Relaxed structures: Pnma Co2Si(101) on Pm-3m Ca3PN(110)

3 cells of Co2Si(101) on 3 of Ca3PN(110), with [10-1] along [1-11]; the film is strained by +4.8% and −4.0% in the plane and +0.2% along its normal. The learned potential PET-MAD placed the film on the substrate, for up to three pairs of terminations. DFT then relaxed up to 6 Å on each side of the interface, with the rest of the substrate held and the rest of the film rigid, and the same atoms of each slab alone.

The interface (63 Ca, 72 Co, 21 N, 21 P and 36 Si atoms), relaxed in r2SCAN+rVV10:
213
Lattice="4.6974 6.6432 0 -9.3948 6.6432 0 0 0 48" pbc="T T F"
Ca -7.052 5.434 6.616
Ca -2.354 5.434 6.616
Ca 2.343 5.434 6.616
Ca -0.003 3.083 7.651
N -2.353 3.471 7.676
N 2.345 3.471 7.676
Ca -4.7 9.726 7.651
Ca -0.003 9.726 7.651
N -2.353 10.114 7.676
P -4.705 6.525 7.962
P -0.007 6.525 7.962
P -4.705 13.168 7.962
Ca -7.046 8.063 9.139
Ca -2.349 8.063 9.139
Ca 2.348 8.064 9.139
Ca -2.349 4.696 9.643
Ca 2.348 4.696 9.643
Ca -2.349 11.339 9.643
Ca 0 0.044 11.043
N -7.048 6.624 11.032
N -2.351 6.624 11.032
N 2.346 6.624 11.032
Ca -4.698 6.687 11.043
Ca 0 6.687 11.043
P -0.007 3.273 11.105
P -4.704 9.916 11.105
P -0.007 9.916 11.105
Ca -2.349 1.661 12.686
Ca -7.046 4.982 12.686
Ca -2.349 4.982 12.686
Ca 2.349 4.982 12.686
Ca -7.046 8.304 12.686
Ca -2.349 8.304 12.686
P 0 0 14.347
Ca -4.697 3.322 14.347
N -2.349 3.322 14.347
Ca 0 3.322 14.347
N 2.349 3.322 14.347
P -4.697 6.643 14.347
P 0 6.643 14.347
Ca -4.697 9.965 14.347
N -2.349 9.965 14.347
Ca -2.349 1.661 16.008
Ca -7.046 4.982 16.008
Ca -2.349 4.982 16.008
Ca 2.349 4.982 16.008
Ca -7.046 8.304 16.008
Ca -2.349 8.304 16.008
Ca 0 0 17.669
P -4.697 3.322 17.669
P 0 3.322 17.669
N -7.046 6.643 17.669
Ca -4.697 6.643 17.669
N -2.349 6.643 17.669
Ca 0 6.643 17.669
N 2.349 6.643 17.669
P -4.697 9.965 17.669
Ca -2.349 1.661 19.33
Ca -7.046 4.982 19.33
Ca -2.349 4.982 19.33
Ca 2.349 4.982 19.33
Ca -7.046 8.304 19.33
Ca -2.349 8.304 19.33
P 0 0 20.99
Ca -4.697 3.322 20.99
N -2.349 3.322 20.99
Ca 0 3.322 20.99
N 2.349 3.322 20.99
P -4.697 6.643 20.99
P 0 6.643 20.99
Ca -4.697 9.965 20.99
N -2.349 9.965 20.99
Ca -2.349 1.661 22.651
Ca -7.046 4.982 22.651
Ca -2.349 4.982 22.651
Ca 2.349 4.982 22.651
Ca -7.046 8.304 22.651
Ca -2.349 8.304 22.651
P 0.024 9.902 24.117
P 0.019 3.298 24.245
P -4.721 9.979 24.206
N -7.029 6.631 24.336
N -2.352 6.629 24.333
Ca -0.013 6.611 24.31
Ca -4.684 6.82 24.285
Ca -4.697 13.215 24.339
N 2.327 6.575 24.371
Ca -2.423 4.689 25.728
Ca -2.08 11.358 25.788
Ca 2.362 4.87 25.971
Ca -7.127 8.152 26.075
Ca 2.304 8.224 26.097
Ca -2.335 8.166 26.186
P -0.05 0.056 27.288
P -4.806 6.869 27.275
P -0.083 6.414 27.439
N -2.517 3.39 27.659
N -2.241 10.121 27.744
Ca -0.237 3.1 28.21
Ca -4.517 9.743 28.219
Ca -0.056 9.349 28.435
N 2.457 3.651 28.487
Ca -2.717 5.492 28.608
Ca -7.078 5.655 28.673
Ca 2.386 6.146 28.943
Si -6.791 10.149 30.197
Si -0.254 5.872 30.607
Si -3.478 8.09 30.747
Co -6.005 7.698 30.916
Si -2.162 3.324 30.996
Co 0.162 3.405 30.989
Co -2.191 9.971 31.032
Co -2.875 5.59 31.123
Si -8.388 7.767 31.084
Co -1.242 1.27 31.226
Si -5.223 5.524 31.162
Co 1.029 7.715 31.169
Co -5.245 12.114 31.167
Co -4.388 3.438 31.265
Co -7.503 5.693 31.323
Co -4.846 9.709 31.492
Co 1.641 5.14 31.603
Co -1.517 7.439 31.598
Co -7.268 9.355 32.414
Co -1.028 4.863 32.586
Co -4.209 7.085 32.613
Si 2.639 6.75 32.897
Si -0.5 8.947 32.942
Si -3.654 11.116 32.914
Co -2.875 2.273 33.077
Co -0.344 2.504 33.075
Co -6.034 4.448 33.062
Co -3.505 4.715 33.131
Co -9.149 6.676 33.074
Co -6.629 6.985 33.076
Co -2.81 9.018 33.218
Co 0.351 6.796 33.261
Co -5.928 11.253 33.269
Si 0.96 4.32 33.62
Si -2.191 6.562 33.612
Si -5.335 8.829 33.576
Si -8.133 8.128 34.442
Si -1.868 3.683 34.478
Si -5.035 5.888 34.483
Co -1.291 1.186 34.806
Co -4.432 3.389 34.828
Co -7.558 5.616 34.796
Co -0.599 5.487 35.035
Co -3.742 7.703 35.028
Co -6.863 9.912 35.025
Co 1.949 5.766 35.059
Co -1.193 7.98 35.058
Co -4.316 10.194 35.058
Si 1.102 7.891 35.194
Si -2.037 10.106 35.189
Si -5.159 12.325 35.206
Co 0.056 3.08 35.582
Co -3.087 5.3 35.59
Co -6.223 7.521 35.582
Co -2.499 2.809 36.462
Co -5.63 5.023 36.462
Co -8.762 7.237 36.462
Si 1.125 4.61 36.861
Si -2.006 6.824 36.861
Si -5.138 9.038 36.861
Co 0.281 6.737 36.98
Co 2.835 7.029 37.022
Co -2.851 8.952 36.98
Co -0.297 9.243 37.022
Co -5.983 11.166 36.98
Co -3.428 11.458 37.022
Co -1.17 4.686 37.249
Co -4.301 6.9 37.249
Co -7.433 9.114 37.249
Si -0.591 2.182 37.572
Si -3.723 4.396 37.572
Si -6.854 6.611 37.572
Si 1.289 8.166 38.402
Si -1.842 10.381 38.402
Si -4.974 12.595 38.402
Co 1.882 5.68 38.779
Co -1.25 7.895 38.779
Co -4.382 10.109 38.779
Co -2.117 3.347 38.978
Co 0.41 3.599 38.992
Co -5.248 5.561 38.978
Co -2.721 5.814 38.992
Co -8.38 7.775 38.978
Co -5.853 8.028 38.992
Si -0.404 5.768 39.112
Si -3.536 7.982 39.112
Si -6.668 10.197 39.112
Co 3.27 7.646 39.489
Co 0.138 9.861 39.489
Co -2.994 12.075 39.489
Co 0.668 7.287 40.419
Co -2.463 9.501 40.419
Co -5.595 11.715 40.419
Co -1.208 4.627 40.816
Co -4.339 6.842 40.816
Co -7.471 9.056 40.816
Si -0.339 2.536 40.947
Si -3.471 4.751 40.947
Co 1.26 4.797 40.883
Si -6.602 6.965 40.947
Co -1.872 7.011 40.883
Co -5.003 9.225 40.883
Co -2.695 2.53 41.095
Co -5.827 4.745 41.095
Co -8.958 6.959 41.095
Si 2.577 6.665 41.379
Si -0.555 8.88 41.379
Si -3.686 11.094 41.379

The strained slab of Pnma Co2Si(101) alone (72 Co and 36 Si atoms), relaxed in r2SCAN+rVV10:
108
Lattice="4.6974 6.6432 0 -9.3948 6.6432 0 0 0 24" pbc="T T F"
Si -0.392 5.784 6.634
Si -3.524 7.999 6.634
Si -6.656 10.213 6.634
Co 0.176 3.268 6.916
Co -2.955 5.482 6.916
Co -6.087 7.696 6.916
Si -2.167 3.274 7.027
Si -5.299 5.489 7.027
Si -8.43 7.703 7.027
Co 0.928 7.652 7.126
Co -2.203 9.867 7.126
Co -5.335 12.081 7.126
Co -1.306 1.171 7.181
Co -4.437 3.385 7.181
Co -7.569 5.6 7.181
Co 1.504 5.144 7.597
Co -1.628 7.359 7.597
Co -4.759 9.573 7.597
Co -1.082 4.809 8.544
Co -4.214 7.023 8.544
Co -7.346 9.238 8.544
Si 2.592 6.684 8.874
Si -0.54 8.898 8.874
Si -3.671 11.112 8.874
Co -2.928 2.199 9.033
Co -0.4 2.452 9.03
Co -6.059 4.414 9.033
Co -3.532 4.667 9.03
Co -9.191 6.628 9.033
Co -6.663 6.881 9.03
Co 0.293 6.754 9.237
Co -2.839 8.968 9.237
Co -5.97 11.183 9.237
Si 0.895 4.283 9.604
Si -2.237 6.498 9.604
Si -5.369 8.712 9.604
Si -1.923 3.62 10.437
Si -5.055 5.834 10.437
Si -8.187 8.049 10.437
Co -1.336 1.129 10.771
Co -4.468 3.343 10.771
Co -7.599 5.557 10.771
Co -0.645 5.428 11.013
Co 1.905 5.712 11.037
Co -3.776 7.642 11.013
Co -1.227 7.926 11.037
Co -6.908 9.857 11.013
Co -4.358 10.141 11.037
Si 1.059 7.838 11.169
Si -2.072 10.052 11.169
Si -5.204 12.266 11.169
Co 0.004 3.024 11.551
Co -3.127 5.239 11.551
Co -6.259 7.453 11.551
Co -2.539 2.75 12.434
Co -5.671 4.965 12.434
Co -8.803 7.179 12.434
Si 1.085 4.551 12.834
Si -2.047 6.766 12.834
Si -5.179 8.98 12.834
Co 0.24 6.679 12.952
Co 2.794 6.971 12.994
Co -2.892 8.893 12.952
Co -0.337 9.185 12.994
Co -6.023 11.108 12.952
Co -3.469 11.399 12.994
Co -1.21 4.627 13.221
Co -4.342 6.842 13.221
Co -7.474 9.056 13.221
Si -0.632 2.124 13.544
Si -3.764 4.338 13.544
Si -6.895 6.552 13.544
Si 1.249 8.108 14.374
Si -1.883 10.322 14.374
Si -5.015 12.537 14.374
Co 1.841 5.622 14.751
Co -1.291 7.836 14.751
Co -4.422 10.051 14.751
Co -2.158 3.288 14.95
Co 0.37 3.541 14.964
Co -5.289 5.503 14.95
Co -2.762 5.755 14.964
Co -8.421 7.717 14.95
Co -5.894 7.97 14.964
Si -0.445 5.71 15.084
Si -3.577 7.924 15.084
Si -6.708 10.138 15.084
Co 3.229 7.588 15.461
Co 0.097 9.802 15.461
Co -3.034 12.017 15.461
Co 0.628 7.228 16.391
Co -2.504 9.443 16.391
Co -5.636 11.657 16.391
Co -1.248 4.569 16.788
Co -4.38 6.783 16.788
Co -7.512 8.998 16.788
Si -0.38 2.478 16.919
Si -3.511 4.692 16.919
Co 1.219 4.738 16.855
Si -6.643 6.907 16.919
Co -1.912 6.953 16.855
Co -5.044 9.167 16.855
Co -2.736 2.472 17.067
Co -5.867 4.686 17.067
Co -8.999 6.901 17.067
Si 2.536 6.607 17.351
Si -0.595 8.821 17.351
Si -3.727 11.035 17.351

The interface (63 Ca, 72 Co, 21 N, 21 P and 36 Si atoms), relaxed in r2SCAN+rVV10:
213
Lattice="4.6974 6.6432 0 -9.3948 6.6432 0 0 0 48" pbc="T T F"
Ca -7.052 5.434 6.621
Ca -2.354 5.434 6.621
Ca 2.343 5.434 6.621
Ca -0.003 3.083 7.656
N -2.353 3.471 7.682
N 2.345 3.471 7.682
Ca -4.7 9.726 7.656
Ca -0.003 9.726 7.656
N -2.353 10.114 7.682
P -4.705 6.525 7.967
P -0.007 6.525 7.967
P -4.705 13.168 7.967
Ca -7.046 8.063 9.144
Ca -2.349 8.063 9.144
Ca 2.348 8.064 9.144
Ca -2.349 4.696 9.648
Ca 2.348 4.696 9.648
Ca -2.349 11.339 9.648
Ca 0 0.044 11.048
N -7.048 6.624 11.038
N -2.351 6.624 11.038
N 2.346 6.624 11.038
Ca -4.698 6.687 11.048
Ca 0 6.687 11.048
P -0.007 3.273 11.111
P -4.704 9.916 11.111
P -0.007 9.916 11.111
Ca -2.349 1.661 12.692
Ca -7.046 4.982 12.692
Ca -2.349 4.982 12.692
Ca 2.349 4.982 12.692
Ca -7.046 8.304 12.692
Ca -2.349 8.304 12.692
P 0 0 14.353
Ca -4.697 3.322 14.353
N -2.349 3.322 14.353
Ca 0 3.322 14.353
N 2.349 3.322 14.353
P -4.697 6.643 14.353
P 0 6.643 14.353
Ca -4.697 9.965 14.353
N -2.349 9.965 14.353
Ca -2.349 1.661 16.014
Ca -7.046 4.982 16.014
Ca -2.349 4.982 16.014
Ca 2.349 4.982 16.014
Ca -7.046 8.304 16.014
Ca -2.349 8.304 16.014
Ca 0 0 17.674
P -4.697 3.322 17.674
P 0 3.322 17.674
N -7.046 6.643 17.674
Ca -4.697 6.643 17.674
N -2.349 6.643 17.674
Ca 0 6.643 17.674
N 2.349 6.643 17.674
P -4.697 9.965 17.674
Ca -2.349 1.661 19.335
Ca -7.046 4.982 19.335
Ca -2.349 4.982 19.335
Ca 2.349 4.982 19.335
Ca -7.046 8.304 19.335
Ca -2.349 8.304 19.335
P 0 0 20.996
Ca -4.697 3.322 20.996
N -2.349 3.322 20.996
Ca 0 3.322 20.996
N 2.349 3.322 20.996
P -4.697 6.643 20.996
P 0 6.643 20.996
Ca -4.697 9.965 20.996
N -2.349 9.965 20.996
Ca -2.349 1.661 22.657
Ca -7.046 4.982 22.657
Ca -2.349 4.982 22.657
Ca 2.349 4.982 22.657
Ca -7.046 8.304 22.657
Ca -2.349 8.304 22.657
P 0.054 3.371 24.168
Ca -4.696 6.707 24.241
P 0.033 9.937 24.227
N -7.035 6.621 24.303
N -2.321 6.666 24.341
Ca 0.004 6.806 24.26
P -4.811 9.947 24.252
Ca -4.657 13.017 24.3
N 2.329 6.585 24.412
Ca 2.27 4.655 25.722
Ca -1.798 1.768 25.859
Ca -2.379 4.88 25.886
Ca -7.146 8.224 25.962
Ca -6.801 4.965 26.071
Ca -2.571 8.139 26.211
P -9.266 6.624 27.221
P -4.795 6.821 27.247
N -2.419 3.286 27.49
Ca 0.094 9.321 27.604
N -2.287 9.949 27.666
Ca -4.724 10.17 27.789
N 2.251 3.59 28.065
Ca 2.142 6.088 28.298
P -0.714 6.523 28.279
Ca -0.216 3.12 28.429
Ca -3.074 5.154 28.944
Ca -6.918 7.147 28.991
Si -2.293 9.805 29.383
Co 2.491 3.549 29.98
Co -1.097 7.948 30.107
Co -3.766 7.805 30.337
Si -4.993 12.424 30.29
Co -0.479 5.561 30.366
Si 1.189 8.215 30.391
Co -4.303 10.268 30.462
Co 2.1 6.022 30.73
Co -0.337 10.197 30.674
Co -1.161 1.348 30.76
Co -7.223 5.112 30.759
Si -5.013 5.937 31.022
Si 1.198 1.876 31.092
Si -1.584 3.705 31.076
Si 0.981 4.387 31.72
Si -2.108 6.68 31.696
Si -5.389 8.854 31.697
Co -2.624 9.11 31.981
Co 0.363 6.971 32.158
Co -5.861 11.299 32.154
Co -3.381 4.821 32.274
Co -9.019 6.702 32.329
Co -6.616 7.084 32.282
Co -2.851 2.38 32.442
Co -0.285 2.609 32.567
Co -5.915 4.6 32.648
Si -0.434 9.07 32.617
Si -3.557 11.201 32.641
Si 2.758 6.897 32.684
Co -4.077 7.251 32.834
Co -0.911 5.048 32.911
Co -7.205 9.498 32.965
Co 1.599 5.292 33.782
Co -1.555 7.506 33.792
Co -4.701 9.684 33.778
Si -2.011 3.525 34.219
Si -8.29 7.899 34.184
Si -5.098 5.781 34.274
Co -2.212 9.896 34.347
Co -5.296 12.15 34.325
Co -1.173 1.386 34.435
Co -4.297 3.588 34.357
Co -7.433 5.79 34.35
Co 0.96 7.712 34.356
Co -2.844 5.628 34.585
Co -6.01 7.846 34.591
Co 0.279 3.432 34.665
Si -3.486 8.084 34.922
Si -0.319 5.909 34.952
Si -6.572 10.357 34.98
Si 2.495 6.569 35.758
Si -0.637 8.783 35.758
Si -3.768 10.998 35.758
Co -2.785 2.411 36.09
Co -5.917 4.626 36.09
Co -9.048 6.84 36.09
Co -1.333 4.474 36.396
Co 1.223 4.769 36.353
Co -4.464 6.688 36.396
Co -1.908 6.983 36.353
Co -7.596 8.903 36.396
Co -5.04 9.197 36.353
Si -0.495 2.333 36.523
Si -3.626 4.548 36.523
Si -6.758 6.762 36.523
Co 0.573 7.172 36.897
Co -2.559 9.386 36.897
Co -5.691 11.6 36.897
Co 3.097 7.414 37.753
Co -0.034 9.628 37.753
Co -3.166 11.842 37.753
Si -0.513 5.631 38.194
Si -3.644 7.845 38.194
Si -6.776 10.06 38.194
Co -2.217 3.221 38.296
Co 0.337 3.511 38.289
Co -5.349 5.435 38.296
Co -2.795 5.725 38.289
Co -8.48 7.649 38.296
Co -5.927 7.94 38.289
Co 1.775 5.545 38.578
Co -1.357 7.759 38.578
Co -4.488 9.973 38.578
Si 1.187 8.034 38.911
Si -1.944 10.248 38.911
Si -5.076 12.463 38.911
Si -0.741 1.987 39.574
Si -3.873 4.201 39.574
Si -7.005 6.416 39.574
Co -1.298 4.521 40.106
Co -4.43 6.735 40.106
Co -7.561 8.95 40.106
Co 0.167 6.593 40.262
Co 2.711 6.869 40.295
Co -2.965 8.807 40.262
Co -0.42 9.084 40.295
Co -6.096 11.021 40.262
Co -3.552 11.298 40.295
Si 1.037 4.5 40.536
Si -2.095 6.715 40.536
Si -5.227 8.929 40.536
Co -2.657 2.6 40.691
Co -5.789 4.814 40.691
Co -8.921 7.029 40.691
Co -0.152 2.812 41.443
Co -3.284 5.026 41.443
Co -6.415 7.24 41.443

The strained slab of Pnma Co2Si(101) alone (72 Co and 36 Si atoms), relaxed in r2SCAN+rVV10:
108
Lattice="4.6974 6.6432 0 -9.3948 6.6432 0 0 0 25.6" pbc="T T F"
Si 1.18 8.002 7.183
Si -1.952 10.216 7.183
Si -5.083 12.431 7.183
Co -0.519 5.6 7.406
Co 2.04 5.897 7.413
Co -3.651 7.813 7.407
Co -1.092 8.111 7.412
Co -6.782 10.028 7.406
Co -4.223 10.326 7.412
Co -1.199 1.317 7.586
Co -4.33 3.531 7.586
Co -7.462 5.746 7.586
Si -1.816 3.764 7.882
Si -4.949 5.979 7.881
Si -8.08 8.193 7.882
Si 0.992 4.416 8.708
Si -2.139 6.63 8.709
Si -5.271 8.845 8.708
Co 0.407 6.91 9.107
Co -2.724 9.124 9.107
Co -5.856 11.339 9.107
Co -0.274 2.624 9.326
Co -3.406 4.838 9.326
Co -6.538 7.053 9.326
Co -2.822 2.343 9.356
Co -5.953 4.558 9.356
Co -9.085 6.772 9.356
Si 2.713 6.849 9.446
Si -0.418 9.064 9.446
Si -3.55 11.278 9.446
Co -0.936 5.01 9.853
Co -4.068 7.224 9.853
Co -7.199 9.439 9.854
Co 1.621 5.305 10.741
Co -1.511 7.519 10.741
Co -4.643 9.734 10.741
Si -2.012 3.488 11.121
Si -5.143 5.702 11.121
Si -8.275 7.916 11.121
Co -1.174 1.349 11.249
Co -4.306 3.564 11.249
Co -7.438 5.778 11.249
Co 0.973 7.711 11.282
Co -2.159 9.925 11.282
Co -5.29 12.14 11.282
Co 0.283 3.412 11.543
Co -2.849 5.627 11.543
Co -5.98 7.841 11.543
Si -0.31 5.897 11.866
Si -3.442 8.111 11.866
Si -6.573 10.325 11.866
Si 2.512 6.569 12.674
Si -0.62 8.783 12.674
Si -3.751 10.998 12.674
Co -2.768 2.411 13.006
Co -5.9 4.625 13.006
Co -9.031 6.84 13.006
Co -1.316 4.474 13.313
Co 1.24 4.769 13.269
Co -4.447 6.688 13.313
Co -1.891 6.983 13.269
Co -7.579 8.903 13.313
Co -5.023 9.197 13.269
Si -0.477 2.333 13.44
Si -3.609 4.548 13.44
Si -6.741 6.762 13.44
Co 0.59 7.172 13.813
Co -2.542 9.386 13.813
Co -5.673 11.6 13.813
Co 3.114 7.414 14.669
Co -0.017 9.628 14.669
Co -3.149 11.842 14.669
Si -0.496 5.631 15.11
Si -3.627 7.845 15.11
Si -6.759 10.06 15.11
Co -2.2 3.22 15.212
Co 0.354 3.511 15.205
Co -5.332 5.435 15.212
Co -2.778 5.725 15.205
Co -8.463 7.649 15.212
Co -5.91 7.94 15.205
Co 1.792 5.545 15.494
Co -1.34 7.759 15.494
Co -4.471 9.973 15.494
Si 1.205 8.034 15.827
Si -1.927 10.248 15.827
Si -5.059 12.462 15.827
Si -0.724 1.987 16.491
Si -3.856 4.201 16.491
Si -6.988 6.416 16.491
Co -1.281 4.521 17.023
Co -4.413 6.735 17.023
Co -7.544 8.95 17.023
Co 0.184 6.593 17.178
Co 2.729 6.869 17.211
Co -2.948 8.807 17.178
Co -0.403 9.083 17.211
Co -6.079 11.021 17.178
Co -3.535 11.298 17.211
Si 1.054 4.5 17.452
Si -2.078 6.714 17.452
Si -5.21 8.929 17.452
Co -2.64 2.6 17.608
Co -5.772 4.814 17.608
Co -8.903 7.028 17.608
Co -0.135 2.812 18.36
Co -3.267 5.026 18.36
Co -6.398 7.24 18.36

The interface (63 Ca, 72 Co, 21 N, 21 P and 36 Si atoms), relaxed in r2SCAN+rVV10:
213
Lattice="4.6974 6.6432 0 -9.3948 6.6432 0 0 0 48" pbc="T T F"
Ca -7.052 5.434 6.675
Ca -2.354 5.434 6.675
Ca 2.343 5.434 6.675
Ca -0.003 3.083 7.71
N -2.353 3.471 7.735
N 2.345 3.471 7.735
Ca -4.7 9.726 7.71
Ca -0.003 9.726 7.71
N -2.353 10.114 7.735
P -4.705 6.525 8.021
P -0.007 6.525 8.021
P -4.705 13.168 8.021
Ca -7.046 8.063 9.198
Ca -2.349 8.063 9.198
Ca 2.348 8.064 9.198
Ca -2.349 4.696 9.702
Ca 2.348 4.696 9.702
Ca -2.349 11.339 9.702
Ca 0 0.044 11.102
N -7.048 6.624 11.091
N -2.351 6.624 11.091
N 2.346 6.624 11.091
Ca -4.698 6.687 11.102
Ca 0 6.687 11.102
P -0.007 3.273 11.164
P -4.704 9.916 11.164
P -0.007 9.916 11.164
Ca -2.349 1.661 12.745
Ca -7.046 4.982 12.745
Ca -2.349 4.982 12.745
Ca 2.349 4.982 12.745
Ca -7.046 8.304 12.745
Ca -2.349 8.304 12.745
P 0 0 14.406
Ca -4.697 3.322 14.406
N -2.349 3.322 14.406
Ca 0 3.322 14.406
N 2.349 3.322 14.406
P -4.697 6.643 14.406
P 0 6.643 14.406
Ca -4.697 9.965 14.406
N -2.349 9.965 14.406
Ca -2.349 1.661 16.067
Ca -7.046 4.982 16.067
Ca -2.349 4.982 16.067
Ca 2.349 4.982 16.067
Ca -7.046 8.304 16.067
Ca -2.349 8.304 16.067
Ca 0 0 17.728
P -4.697 3.322 17.728
P 0 3.322 17.728
N -7.046 6.643 17.728
Ca -4.697 6.643 17.728
N -2.349 6.643 17.728
Ca 0 6.643 17.728
N 2.349 6.643 17.728
P -4.697 9.965 17.728
Ca -2.349 1.661 19.389
Ca -7.046 4.982 19.389
Ca -2.349 4.982 19.389
Ca 2.349 4.982 19.389
Ca -7.046 8.304 19.389
Ca -2.349 8.304 19.389
P 0 0 21.049
Ca -4.697 3.322 21.049
N -2.349 3.322 21.049
Ca 0 3.322 21.049
N 2.349 3.322 21.049
P -4.697 6.643 21.049
P 0 6.643 21.049
Ca -4.697 9.965 21.049
N -2.349 9.965 21.049
Ca -2.349 1.661 22.71
Ca -7.046 4.982 22.71
Ca -2.349 4.982 22.71
Ca 2.349 4.982 22.71
Ca -7.046 8.304 22.71
Ca -2.349 8.304 22.71
Ca 0.005 0.176 24.232
P 0.008 3.284 24.184
P -4.579 9.871 24.188
P -0.156 9.862 24.234
N -7.048 6.629 24.323
Ca -4.731 6.803 24.299
N 2.351 6.603 24.438
Ca 0.017 6.485 24.511
N -2.354 6.612 24.511
Ca -2.868 4.653 25.8
Ca 2.867 4.678 25.819
Ca -2.359 11.555 25.773
Ca -7.157 8.199 26.176
Ca -2.463 8.171 26.197
Ca 2.522 8.176 26.309
P -4.572 13.192 27.16
P -4.879 6.39 27.287
N -2.285 3.568 27.685
N -6.964 10.061 27.694
Ca 0.079 3.322 28.176
P 0.254 6.763 28.262
Ca -5.124 8.986 28.623
Ca 0.313 9.629 28.59
N -2.49 9.594 28.69
Ca 2.759 5.506 28.759
Ca -2.377 5.671 28.779
Ca -7.316 5.432 28.888
Co -2.468 9.367 30.355
Co 0.487 6.943 30.537
Si -0.349 2.296 31.134
Co -5.705 11.252 31.066
Si -3.534 4.473 31.203
Si -6.587 6.849 31.224
Co -7.434 8.959 31.222
Co -1.248 4.391 31.283
Co 1.31 4.812 31.333
Co -4.334 6.612 31.321
Co -1.804 7.09 31.306
Co -2.713 2.308 31.408
Co -5.834 4.582 31.446
Co -8.924 6.772 31.422
Co -4.759 9.163 31.376
Si 2.657 6.639 31.633
Si -0.448 8.869 31.61
Si -3.521 11.05 31.678
Si -0.274 5.879 32.618
Si -3.316 8.052 32.689
Si -6.521 10.232 32.793
Co 0.405 3.393 33.028
Co -2.727 5.613 33.019
Co -5.843 7.865 33.071
Co -1.079 1.315 33.23
Co -4.206 3.514 33.249
Co 1.049 7.668 33.158
Co -2.04 9.871 33.174
Co -5.179 12.153 33.239
Si -1.915 3.444 33.337
Co -7.329 5.757 33.267
Si -8.17 7.893 33.301
Si -5.038 5.667 33.368
Co 1.71 5.321 33.758
Co -1.39 7.502 33.804
Co -4.493 9.748 33.801
Co -0.837 4.996 34.649
Co -3.948 7.194 34.685
Co -7.12 9.379 34.727
Si 2.823 6.821 35.034
Si -0.314 9.028 35.049
Co -2.728 2.299 35.141
Co -8.978 6.753 35.144
Si -3.441 11.267 35.058
Co -0.198 2.594 35.195
Co -5.853 4.509 35.158
Co -3.309 4.792 35.191
Co -6.428 7 35.208
Co 0.529 6.888 35.439
Co -2.613 9.113 35.441
Co -5.75 11.323 35.44
Si 1.105 4.425 35.766
Si -2.014 6.618 35.782
Si -5.143 8.838 35.775
Si -1.715 3.733 36.591
Si -4.847 5.947 36.591
Si -7.978 8.162 36.591
Co -1.132 1.229 36.938
Co -4.264 3.443 36.938
Co -7.396 5.658 36.938
Co -0.437 5.541 37.177
Co -3.569 7.755 37.177
Co -6.7 9.969 37.177
Co 2.111 5.822 37.257
Co -1.02 8.036 37.257
Si 1.27 7.95 37.348
Si -1.862 10.165 37.348
Co -4.152 10.251 37.257
Si -4.994 12.379 37.348
Co 0.219 3.147 37.678
Co -2.913 5.362 37.678
Co -6.045 7.576 37.678
Co -2.346 2.834 38.586
Co -5.478 5.048 38.586
Co -8.609 7.263 38.586
Si 1.289 4.656 39.033
Si -1.843 6.87 39.033
Si -4.974 9.084 39.033
Co 0.46 6.807 39.132
Co -2.671 9.021 39.132
Co -5.803 11.236 39.132
Co 3.014 7.092 39.184
Co -0.117 9.306 39.184
Co -3.249 11.521 39.184
Co -1.012 4.723 39.362
Co -4.144 6.938 39.362
Co -7.276 9.152 39.362
Si -0.37 2.306 39.64
Si -3.502 4.521 39.64
Si -6.633 6.735 39.64
Si 1.335 8.037 40.833
Si -1.796 10.251 40.833
Si -4.928 12.466 40.833
Co 2.063 5.75 40.923
Co -1.068 7.964 40.923
Co -4.2 10.178 40.923
Co -1.989 3.336 41.034
Co -5.121 5.551 41.034
Co -8.253 7.765 41.034
Co 0.602 3.681 41.104
Co -2.53 5.895 41.104
Co -5.662 8.109 41.104
Si -0.257 5.788 41.278
Si -3.389 8.003 41.278
Si -6.52 10.217 41.278
Co -1.145 1.206 41.401
Co -4.277 3.42 41.401
Co -7.409 5.635 41.401
